Relaxed structures from a DFT study of the fcc Ir(001) / 3.4 O atoms per nm² / fcc Ir(001) junction

They can include metastable forms and reference structures, such as a clean host or a free molecule. Learned potentials proposed many of the starting structures, and made any amorphous part.

The stack (Ir79O2), relaxed in r2SCAN under constraints:
81
Lattice="7.69 0 0 0 7.69 0 0 0 31" pbc="T T F"
Ir 1.922 0 6.5
Ir 5.767 0 6.5
Ir 0 1.922 6.5
Ir 3.845 1.922 6.5
Ir 1.922 3.845 6.5
Ir 5.767 3.845 6.5
Ir 0 5.767 6.5
Ir 3.845 5.767 6.5
Ir 0 0 8.422
Ir 3.845 0 8.422
Ir 1.922 1.922 8.422
Ir 5.767 1.922 8.422
Ir 0 3.845 8.422
Ir 3.845 3.845 8.422
Ir 1.922 5.767 8.422
Ir 5.767 5.767 8.422
Ir 1.923 0.003 10.344
Ir 0.004 1.928 10.334
Ir 3.849 1.923 10.346
Ir 1.923 3.827 10.335
Ir 5.775 3.854 10.336
Ir 3.84 5.772 10.334
Ir 5.756 7.685 10.332
Ir 0.001 5.757 10.358
Ir 7.663 0.002 12.233
Ir 5.814 1.951 12.241
Ir 3.832 0.005 12.282
Ir 1.942 1.922 12.298
Ir 0.022 3.867 12.319
Ir 3.852 3.88 12.251
Ir 1.909 5.714 12.259
Ir 5.771 5.77 12.275
Ir 5.712 0.072 14.09
Ir 4.004 2.086 14.084
Ir 1.726 7.445 14.06
Ir 0.037 1.913 14.235
Ir 5.862 3.873 14.235
Ir 3.847 5.734 14.243
Ir 1.906 3.867 14.259
O 6.944 6.5 14.994
O 2.896 0.896 15.17
Ir 5.797 1.874 16.184
Ir 0.017 3.829 16.187
Ir 3.856 3.792 16.182
Ir 1.978 5.727 16.189
Ir 0.156 0.027 16.265
Ir 5.763 5.583 16.281
Ir 1.835 2.029 16.365
Ir 4.035 7.51 16.351
Ir 3.89 1.88 18.14
Ir 0.058 5.724 18.133
Ir 0.015 1.881 18.188
Ir 1.965 3.836 18.182
Ir 5.809 3.775 18.166
Ir 3.897 5.696 18.191
Ir 1.983 7.645 18.16
Ir 5.838 7.653 18.182
Ir 1.971 1.881 20.104
Ir 5.807 1.877 20.115
Ir 0.044 3.81 20.105
Ir 3.889 3.795 20.115
Ir 1.962 5.731 20.116
Ir 5.813 5.721 20.092
Ir 3.89 7.646 20.1
Ir 0.053 7.654 20.097
Ir 0.046 1.88 22.022
Ir 3.891 1.88 22.022
Ir 1.969 3.802 22.022
Ir 5.814 3.802 22.022
Ir 0.046 5.725 22.022
Ir 3.891 5.725 22.022
Ir 1.969 7.647 22.022
Ir 5.814 7.647 22.022
Ir 1.969 1.88 23.944
Ir 5.814 1.88 23.944
Ir 0.046 3.802 23.944
Ir 3.891 3.802 23.944
Ir 1.969 5.725 23.944
Ir 5.814 5.725 23.944
Ir 0.046 7.647 23.944
Ir 3.891 7.647 23.944

One of the parted halves (Ir47O2), relaxed in r2SCAN with the first 16 atoms held:
49
Lattice="7.69 0 0 0 7.69 0 0 0 31" pbc="T T F"
Ir 1.922 0 6.5
Ir 5.767 0 6.5
Ir 0 1.922 6.5
Ir 3.845 1.922 6.5
Ir 1.922 3.845 6.5
Ir 5.767 3.845 6.5
Ir 0 5.767 6.5
Ir 3.845 5.767 6.5
Ir 0 0 8.422
Ir 3.845 0 8.422
Ir 1.922 1.922 8.422
Ir 5.767 1.922 8.422
Ir 0 3.845 8.422
Ir 3.845 3.845 8.422
Ir 1.922 5.767 8.422
Ir 5.767 5.767 8.422
Ir 1.925 0.015 10.338
Ir 5.768 0.002 10.33
Ir 3.849 1.922 10.334
Ir 7.682 1.924 10.328
Ir 1.925 3.834 10.344
Ir 5.765 3.842 10.33
Ir 3.85 5.76 10.343
Ir 7.684 5.768 10.339
Ir 1.918 1.923 12.282
Ir 5.776 1.915 12.288
Ir 0.002 3.842 12.267
Ir 3.839 3.847 12.291
Ir 1.924 5.774 12.267
Ir 5.761 5.769 12.253
Ir 0.017 7.688 12.254
Ir 3.844 7.688 12.293
Ir 0.022 5.764 14.113
Ir 0.027 1.904 14.24
Ir 3.838 1.929 14.178
Ir 1.922 3.865 14.231
Ir 5.773 3.851 14.154
Ir 3.802 5.785 14.238
Ir 1.911 7.66 14.2
Ir 5.755 7.68 14.16
Ir 5.795 1.925 15.991
Ir 3.9 3.815 15.987
Ir 0.03 3.932 16.039
Ir 5.719 5.766 16.033
Ir 7.642 7.603 16.005
Ir 1.844 2.009 16.115
Ir 3.943 7.67 16.101
O 7.452 5.696 17.06
O 2.77 0.796 17.317

One of the parted halves (Ir40), relaxed in r2SCAN with the first 16 atoms held:
40
Lattice="7.69 0 0 0 7.69 0 0 0 31" pbc="T T F"
Ir 1.922 0 6.5
Ir 5.767 0 6.5
Ir 0 1.922 6.5
Ir 3.845 1.922 6.5
Ir 1.922 3.845 6.5
Ir 5.767 3.845 6.5
Ir 0 5.767 6.5
Ir 3.845 5.767 6.5
Ir 0 0 8.422
Ir 3.845 0 8.422
Ir 1.922 1.922 8.422
Ir 5.767 1.922 8.422
Ir 0 3.845 8.422
Ir 3.845 3.845 8.422
Ir 1.922 5.767 8.422
Ir 5.767 5.767 8.422
Ir 1.923 0 10.34
Ir 5.768 0 10.34
Ir 0 1.922 10.34
Ir 3.845 1.922 10.341
Ir 1.923 3.845 10.341
Ir 5.768 3.845 10.34
Ir 0 5.767 10.341
Ir 3.845 5.767 10.34
Ir 0.001 -0.001 12.298
Ir 3.845 -0.001 12.297
Ir 1.923 1.922 12.298
Ir 5.768 1.922 12.297
Ir 0.001 3.845 12.298
Ir 3.846 3.844 12.298
Ir 1.923 5.767 12.298
Ir 5.768 5.767 12.297
Ir 0.001 1.922 14.102
Ir 3.846 1.922 14.101
Ir 1.923 3.844 14.101
Ir 5.768 3.844 14.101
Ir 0.001 5.767 14.102
Ir 3.846 5.767 14.101
Ir 1.923 7.689 14.101
Ir 5.768 7.689 14.101

One of the parted halves (Ir39O2), relaxed in r2SCAN with the first 16 atoms held:
41
Lattice="7.69 0 0 0 7.69 0 0 0 31" pbc="T T F"
Ir 1.857 0.067 21.97
Ir 5.702 0.067 21.97
Ir 3.779 1.99 21.97
Ir 7.624 1.99 21.97
Ir 1.857 3.912 21.97
Ir 5.702 3.912 21.97
Ir 3.779 5.835 21.97
Ir 7.624 5.835 21.97
Ir 3.779 0.067 23.893
Ir 7.624 0.067 23.893
Ir 1.857 1.99 23.893
Ir 5.702 1.99 23.893
Ir 3.779 3.912 23.893
Ir 7.624 3.912 23.893
Ir 1.857 5.835 23.893
Ir 5.702 5.835 23.893
O 2.653 0.837 14.975
O 4.541 5.014 14.976
Ir 3.825 0.101 16.244
Ir 1.762 2.037 16.239
Ir 3.771 3.848 16.226
Ir 5.757 5.897 16.232
Ir 7.546 0.099 16.347
Ir 5.699 1.995 16.34
Ir 7.58 3.869 16.34
Ir 1.831 0.028 18.111
Ir 5.686 0.035 18.136
Ir 3.77 2.003 18.138
Ir 7.655 1.993 18.145
Ir 1.881 3.942 18.06
Ir 5.699 3.926 18.146
Ir 7.646 5.83 18.086
Ir 3.729 5.875 18.095
Ir 3.772 3.908 20.032
Ir 7.618 3.917 20.049
Ir 1.866 5.833 20.039
Ir 3.784 0.048 20.052
Ir 7.643 0.071 20.065
Ir 1.858 1.991 20.059
Ir 5.689 1.988 20.053
Ir 5.703 5.836 20.06

One of the parted halves (Ir47O), relaxed in r2SCAN with the first 16 atoms held:
48
Lattice="7.69 0 0 0 7.69 0 0 0 31" pbc="T T F"
Ir 1.922 0 6.5
Ir 5.767 0 6.5
Ir 0 1.922 6.5
Ir 3.845 1.922 6.5
Ir 1.922 3.845 6.5
Ir 5.767 3.845 6.5
Ir 0 5.767 6.5
Ir 3.845 5.767 6.5
Ir 0 0 8.422
Ir 3.845 0 8.422
Ir 1.922 1.922 8.422
Ir 5.767 1.922 8.422
Ir 0 3.845 8.422
Ir 3.845 3.845 8.422
Ir 1.922 5.767 8.422
Ir 5.767 5.767 8.422
Ir 1.921 0.008 10.339
Ir 3.847 1.923 10.33
Ir 7.684 1.924 10.329
Ir 1.922 3.842 10.341
Ir 5.767 3.845 10.329
Ir 3.852 5.761 10.346
Ir 7.684 5.765 10.343
Ir 5.771 7.689 10.33
Ir 0.018 0 12.263
Ir 3.846 0.001 12.284
Ir 1.924 1.924 12.268
Ir 5.764 1.915 12.271
Ir 0.001 3.843 12.271
Ir 3.838 3.844 12.279
Ir 1.928 5.772 12.291
Ir 5.769 5.77 12.257
Ir 0.033 1.916 14.167
Ir 3.831 1.929 14.168
Ir 1.923 3.867 14.242
Ir 5.765 3.86 14.156
Ir 0.042 5.757 14.219
Ir 3.789 5.785 14.236
Ir 1.905 7.652 14.203
Ir 5.758 7.675 14.164
Ir 7.601 0.018 15.98
Ir 5.763 1.917 15.983
Ir 3.906 3.813 15.989
Ir 7.638 3.8 15.978
Ir 5.763 5.761 15.974
Ir 1.844 1.973 16.093
Ir 3.937 7.658 16.1
O 2.733 0.748 17.316

One of the parted halves (Ir32O), relaxed in r2SCAN with the first 16 atoms held:
33
Lattice="7.69 0 0 0 7.69 0 0 0 31" pbc="T T F"
Ir 1.857 0.067 21.97
Ir 5.702 0.067 21.97
Ir 3.779 1.99 21.97
Ir 7.624 1.99 21.97
Ir 1.857 3.912 21.97
Ir 5.702 3.912 21.97
Ir 3.779 5.835 21.97
Ir 7.624 5.835 21.97
Ir 3.779 0.067 23.893
Ir 7.624 0.067 23.893
Ir 1.857 1.99 23.893
Ir 5.702 1.99 23.893
Ir 3.779 3.912 23.893
Ir 7.624 3.912 23.893
Ir 1.857 5.835 23.893
Ir 5.702 5.835 23.893
O 6.664 1.027 16.848
Ir 5.646 0.008 18.094
Ir 7.681 2.049 18.094
Ir 1.891 0.045 18.218
Ir 3.745 2.012 18.218
Ir 1.853 3.907 18.223
Ir 5.679 3.945 18.219
Ir 3.784 5.839 18.223
Ir 7.647 5.8 18.219
Ir 3.804 0.08 20.036
Ir 7.634 0.056 20.036
Ir 1.832 1.976 20.037
Ir 5.692 2.001 20.037
Ir 3.778 3.912 20.041
Ir 7.612 3.888 20.036
Ir 1.859 5.835 20.041
Ir 5.714 5.859 20.035

One of the parted halves (Ir48), relaxed in r2SCAN with the first 16 atoms held:
48
Lattice="7.69 0 0 0 7.69 0 0 0 31" pbc="T T F"
Ir 1.922 0 6.5
Ir 5.767 0 6.5
Ir 0 1.922 6.5
Ir 3.845 1.922 6.5
Ir 1.922 3.845 6.5
Ir 5.767 3.845 6.5
Ir 0 5.767 6.5
Ir 3.845 5.767 6.5
Ir 0 0 8.422
Ir 3.845 0 8.422
Ir 1.922 1.922 8.422
Ir 5.767 1.922 8.422
Ir 0 3.845 8.422
Ir 3.845 3.845 8.422
Ir 1.922 5.767 8.422
Ir 5.767 5.767 8.422
Ir 1.924 -0.001 10.333
Ir 5.768 -0.001 10.333
Ir 0.001 1.922 10.333
Ir 3.846 1.922 10.333
Ir 1.923 3.844 10.334
Ir 5.768 3.844 10.333
Ir 0.001 5.767 10.333
Ir 3.846 5.767 10.334
Ir 1.924 1.921 12.27
Ir 5.769 1.921 12.269
Ir 0.001 3.843 12.269
Ir 3.847 3.844 12.27
Ir 1.924 5.766 12.269
Ir 5.769 5.766 12.269
Ir 0.002 7.689 12.269
Ir 3.847 7.688 12.269
Ir 0.002 1.92 14.205
Ir 3.847 1.92 14.205
Ir 1.925 3.843 14.204
Ir 5.77 3.843 14.204
Ir 0.002 5.766 14.205
Ir 3.847 5.766 14.205
Ir 1.925 7.688 14.205
Ir 5.77 7.688 14.205
Ir 1.925 1.921 16.018
Ir 5.77 1.921 16.019
Ir 0.003 3.843 16.019
Ir 3.848 3.843 16.018
Ir 1.925 5.765 16.019
Ir 5.769 5.765 16.019
Ir 0.002 7.687 16.019
Ir 3.847 7.688 16.019

One of the parted halves (Ir31O2), relaxed in r2SCAN with the first 16 atoms held:
33
Lattice="7.69 0 0 0 7.69 0 0 0 31" pbc="T T F"
Ir 1.857 0.067 21.97
Ir 5.702 0.067 21.97
Ir 3.779 1.99 21.97
Ir 7.624 1.99 21.97
Ir 1.857 3.912 21.97
Ir 5.702 3.912 21.97
Ir 3.779 5.835 21.97
Ir 7.624 5.835 21.97
Ir 3.779 0.067 23.893
Ir 7.624 0.067 23.893
Ir 1.857 1.99 23.893
Ir 5.702 1.99 23.893
Ir 3.779 3.912 23.893
Ir 7.624 3.912 23.893
Ir 1.857 5.835 23.893
Ir 5.702 5.835 23.893
O 6.45 2.682 16.925
O 3.088 7.007 16.926
Ir 0.013 1.981 18.135
Ir 5.637 3.965 18.148
Ir 3.788 5.751 18.133
Ir 1.804 0.132 18.15
Ir 3.71 2.057 18.271
Ir 1.856 3.912 18.262
Ir 7.674 5.785 18.252
Ir 7.59 0.085 19.998
Ir 5.682 5.869 19.999
Ir 3.813 0.075 20.056
Ir 1.85 1.958 20.08
Ir 5.694 1.954 20.056
Ir 3.81 3.916 20.08
Ir 7.61 3.925 20.091
Ir 1.845 5.847 20.09

One of the parted halves (Ir47O2), relaxed in r2SCAN with the first 16 atoms held:
49
Lattice="7.69 0 0 0 7.69 0 0 0 31" pbc="T T F"
Ir 1.922 0 6.5
Ir 5.767 0 6.5
Ir 0 1.922 6.5
Ir 3.845 1.922 6.5
Ir 1.922 3.845 6.5
Ir 5.767 3.845 6.5
Ir 0 5.767 6.5
Ir 3.845 5.767 6.5
Ir 0 0 8.422
Ir 3.845 0 8.422
Ir 1.922 1.922 8.422
Ir 5.767 1.922 8.422
Ir 0 3.845 8.422
Ir 3.845 3.845 8.422
Ir 1.922 5.767 8.422
Ir 5.767 5.767 8.422
Ir 1.921 0.006 10.339
Ir 5.765 0.007 10.326
Ir 3.848 1.924 10.332
Ir 7.686 1.92 10.331
Ir 1.929 3.84 10.343
Ir 5.768 3.841 10.333
Ir 3.854 5.763 10.344
Ir 7.675 5.765 10.338
Ir 1.92 1.929 12.255
Ir 5.773 1.912 12.288
Ir 7.689 3.845 12.294
Ir 3.844 3.85 12.29
Ir 1.915 5.762 12.266
Ir 5.767 5.77 12.281
Ir 0.002 7.672 12.253
Ir 3.846 7.686 12.267
Ir 1.924 7.664 14.114
Ir 0.008 1.932 14.161
Ir 3.838 1.916 14.153
Ir 1.904 3.884 14.235
Ir 5.759 3.851 14.179
Ir 0.029 5.777 14.2
Ir 3.823 5.766 14.23
Ir 5.785 7.662 14.241
Ir 0.085 0.046 16.005
Ir 5.763 1.891 15.993
Ir 1.923 1.968 16.032
Ir 3.872 3.788 15.986
Ir 3.756 7.659 16.038
Ir 0.02 3.746 16.097
Ir 5.676 5.845 16.116
O 1.991 0.235 17.061
O 6.886 4.911 17.315

One of the parted halves (Ir32), relaxed in r2SCAN with the first 16 atoms held:
32
Lattice="7.69 0 0 0 7.69 0 0 0 31" pbc="T T F"
Ir 1.857 0.067 21.97
Ir 5.702 0.067 21.97
Ir 3.779 1.99 21.97
Ir 7.624 1.99 21.97
Ir 1.857 3.912 21.97
Ir 5.702 3.912 21.97
Ir 3.779 5.835 21.97
Ir 7.624 5.835 21.97
Ir 3.779 0.067 23.893
Ir 7.624 0.067 23.893
Ir 1.857 1.99 23.893
Ir 5.702 1.99 23.893
Ir 3.779 3.912 23.893
Ir 7.624 3.912 23.893
Ir 1.857 5.835 23.893
Ir 5.702 5.835 23.893
Ir 1.856 0.068 18.206
Ir 5.701 0.068 18.206
Ir 3.778 1.991 18.207
Ir 7.624 1.99 18.206
Ir 1.856 3.912 18.208
Ir 5.701 3.912 18.206
Ir 3.779 5.835 18.206
Ir 7.623 5.835 18.206
Ir 3.779 0.067 20.029
Ir 7.624 0.068 20.03
Ir 1.856 1.99 20.031
Ir 5.701 1.99 20.03
Ir 3.779 3.913 20.031
Ir 7.623 3.912 20.03
Ir 1.856 5.835 20.03
Ir 5.702 5.835 20.03

One of the parted halves (Ir48O), relaxed in r2SCAN with the first 16 atoms held:
49
Lattice="7.69 0 0 0 7.69 0 0 0 31" pbc="T T F"
Ir 1.922 0 6.5
Ir 5.767 0 6.5
Ir 0 1.922 6.5
Ir 3.845 1.922 6.5
Ir 1.922 3.845 6.5
Ir 5.767 3.845 6.5
Ir 0 5.767 6.5
Ir 3.845 5.767 6.5
Ir 0 0 8.422
Ir 3.845 0 8.422
Ir 1.922 1.922 8.422
Ir 5.767 1.922 8.422
Ir 0 3.845 8.422
Ir 3.845 3.845 8.422
Ir 1.922 5.767 8.422
Ir 5.767 5.767 8.422
Ir 1.923 0.001 10.332
Ir 5.771 0 10.333
Ir 3.844 1.922 10.333
Ir 7.686 1.922 10.333
Ir 1.922 3.85 10.334
Ir 5.768 3.845 10.334
Ir 0 5.768 10.334
Ir 3.846 5.763 10.334
Ir 0.008 0.004 12.267
Ir 3.844 0.001 12.281
Ir 1.923 1.922 12.281
Ir 5.76 1.918 12.267
Ir 0.002 3.843 12.268
Ir 3.841 3.838 12.266
Ir 1.926 5.775 12.267
Ir 5.765 5.77 12.268
Ir 5.747 0.009 14.201
Ir 0.02 1.914 14.201
Ir 3.852 1.931 14.211
Ir 1.933 3.826 14.202
Ir 5.769 3.846 14.189
Ir 3.834 5.787 14.202
Ir 7.688 5.767 14.189
Ir 1.915 7.681 14.211
Ir 5.798 1.942 16.01
Ir 7.689 3.846 16.004
Ir 3.867 3.877 16.011
Ir 1.9 5.736 16.011
Ir 5.768 5.766 16.004
Ir 7.659 7.671 16.009
Ir 1.856 1.989 16.124
Ir 3.912 7.625 16.123
O 2.883 0.961 17.365

One of the parted halves (Ir31O), relaxed in r2SCAN with the first 16 atoms held:
32
Lattice="7.69 0 0 0 7.69 0 0 0 31" pbc="T T F"
Ir 1.857 0.067 21.97
Ir 5.702 0.067 21.97
Ir 3.779 1.99 21.97
Ir 7.624 1.99 21.97
Ir 1.857 3.912 21.97
Ir 5.702 3.912 21.97
Ir 3.779 5.835 21.97
Ir 7.624 5.835 21.97
Ir 3.779 0.067 23.893
Ir 7.624 0.067 23.893
Ir 1.857 1.99 23.893
Ir 5.702 1.99 23.893
Ir 3.779 3.912 23.893
Ir 7.624 3.912 23.893
Ir 1.857 5.835 23.893
Ir 5.702 5.835 23.893
O 6.488 2.721 16.917
Ir 0.014 1.965 18.137
Ir 5.626 3.966 18.127
Ir 7.689 5.794 18.245
Ir 1.847 0.064 18.259
Ir 3.678 2.014 18.251
Ir 1.848 3.907 18.252
Ir 3.722 5.78 18.252
Ir 3.82 0.057 20.009
Ir 7.566 0.083 20.004
Ir 5.681 1.948 20.044
Ir 5.7 5.856 19.998
Ir 1.84 1.975 20.085
Ir 3.818 3.902 20.077
Ir 7.606 3.918 20.087
Ir 1.852 5.85 20.084
